Relaxed surfaces of Re4Al3 (I4/mmm)

Miller indices refer to the conventional cell with roughly a = 3.0 Å, c = 21.4 Å. A slab's termination, or an adsorbate's site, needn't be the most stable one. Unless it was free, the lattice is the bulk crystal's, which may come from another functional.

A (107) slab (15 Al and 20 Re atoms), relaxed in r2SCAN with the first 7 atoms held:
35
Lattice="3.0234 0 0 -1.5117 15.1615 0 0 0 23.2959" pbc="T T F"
Re 0 2.306 11.621
Al 1.512 8.831 11.648
Re 0 10.958 11.61
Al 1.512 13.104 11.59
Re 1.512 0.195 11.675
Al 1.512 4.558 11.705
Re 0 6.704 11.686
Al 1.512 8.363 6.965
Al 1.512 12.645 7.003
Al 0 1.953 7.234
Re 1.512 4.205 7.37
Re 0 6.231 7.417
Re 0 10.466 7.48
Re 0 14.823 7.478
Re 0 13.245 9.225
Re 0 8.935 9.261
Re 1.512 2.259 9.496
Re 0 4.382 9.473
Al 1.512 6.677 9.547
Al 0 0.168 9.579
Al 1.512 11.096 9.567
Al 1.512 2.333 13.717
Al 1.512 6.566 13.729
Al 1.512 10.985 13.749
Re 0 0.242 13.8
Re 0 13.28 13.823
Re 0 8.727 14.035
Re 0 4.417 14.071
Re 0 2.839 15.818
Re 0 7.196 15.816
Re 0 11.431 15.878
Re 1.512 13.457 15.926
Al 1.512 0.548 16.062
Al 1.512 5.017 16.293
Al 1.512 9.299 16.331

A (001) slab (6 Al and 8 Re atoms), relaxed in r2SCAN with the first 8 atoms held:
14
Lattice="3.0234 0 0 0 6.0468 0 0 0 25.3779" pbc="T T F"
Al 0 0 10.28
Al 0 3.023 10.28
Re 1.512 1.512 11.952
Re 1.512 4.535 11.952
Re 0 0 13.426
Re 0 3.023 13.426
Al 1.512 1.512 15.098
Al 1.512 4.535 15.098
Al 0 0 7.51
Re 1.512 1.782 8.675
Re 1.512 4.266 8.677
Re 0 3.292 16.701
Re 0 5.777 16.702
Al 1.512 1.511 17.868

A (110) slab (15 Al and 20 Re atoms), relaxed in r2SCAN with the first 7 atoms held:
35
Lattice="4.2757 0 0 -2.1379 10.8579 0 0 0 23.0714" pbc="T T F"
Al 0 0 11.536
Re 2.138 1.497 11.536
Al 0 3.02 11.536
Re 2.138 4.692 11.536
Re 0 6.166 11.536
Al 2.138 7.838 11.536
Re 0 9.361 11.536
Al 0 0 6.849
Al 0 3.285 6.888
Al 2.138 7.573 6.888
Re 2.138 4.751 7.346
Re 0 6.107 7.346
Re 2.138 1.703 7.454
Re 0 9.155 7.454
Re 0 1.587 8.967
Re 2.138 9.271 8.967
Re 0 4.668 9.41
Re 2.138 6.19 9.41
Al 2.138 0 9.499
Al 2.138 3.101 9.547
Al 0 7.757 9.547
Al 2.138 3.101 13.524
Al 0 7.757 13.524
Al 2.138 0 13.572
Re 0 4.668 13.661
Re 2.138 6.19 13.661
Re 0 1.587 14.104
Re 2.138 9.271 14.104
Re 2.138 1.703 15.617
Re 0 9.155 15.617
Re 2.138 4.751 15.725
Re 0 6.107 15.725
Al 0 0 16.223
Al 0 3.285 16.184
Al 2.138 7.573 16.184

A (105) slab (15 Al and 20 Re atoms), relaxed in r2SCAN with the first 13 atoms held:
35
Lattice="3.0234 0 0 -1.5117 13.2297 0 0 0 26.6412" pbc="T T F"
Al 1.512 5.569 11.253
Re 0 3.334 11.539
Re 1.512 1.259 11.937
Al 1.512 12.253 12.223
Re 0 10.14 12.593
Al 1.512 8.048 12.979
Re 0 5.956 13.364
Al 1.512 3.842 13.735
Re 0 1.606 14.02
Re 0 12.762 14.419
Al 1.512 10.526 14.704
Re 0 8.412 15.074
Al 1.512 6.32 15.46
Al 0 2.095 7.433
Al 1.512 11.031 7.744
Re 0 13.208 7.879
Al 1.512 6.891 8.314
Re 0 9 8.587
Re 0 4.943 9.179
Re 1.512 2.872 9.428
Al 0 0.82 9.902
Re 0 11.96 9.874
Re 0 7.719 10.557
Al 1.512 9.9 10.571
Al 1.512 2.02 16.069
Re 0 4.126 16.121
Re 1.512 13.205 16.513
Re 0 11.133 16.874
Al 1.512 9.001 16.984
Re 0 7.109 17.808
Re 0 2.769 18.062
Al 1.512 4.989 18.288
Al 1.512 0.454 18.732
Re 1.512 11.328 18.892
Re 0 9.252 19.096
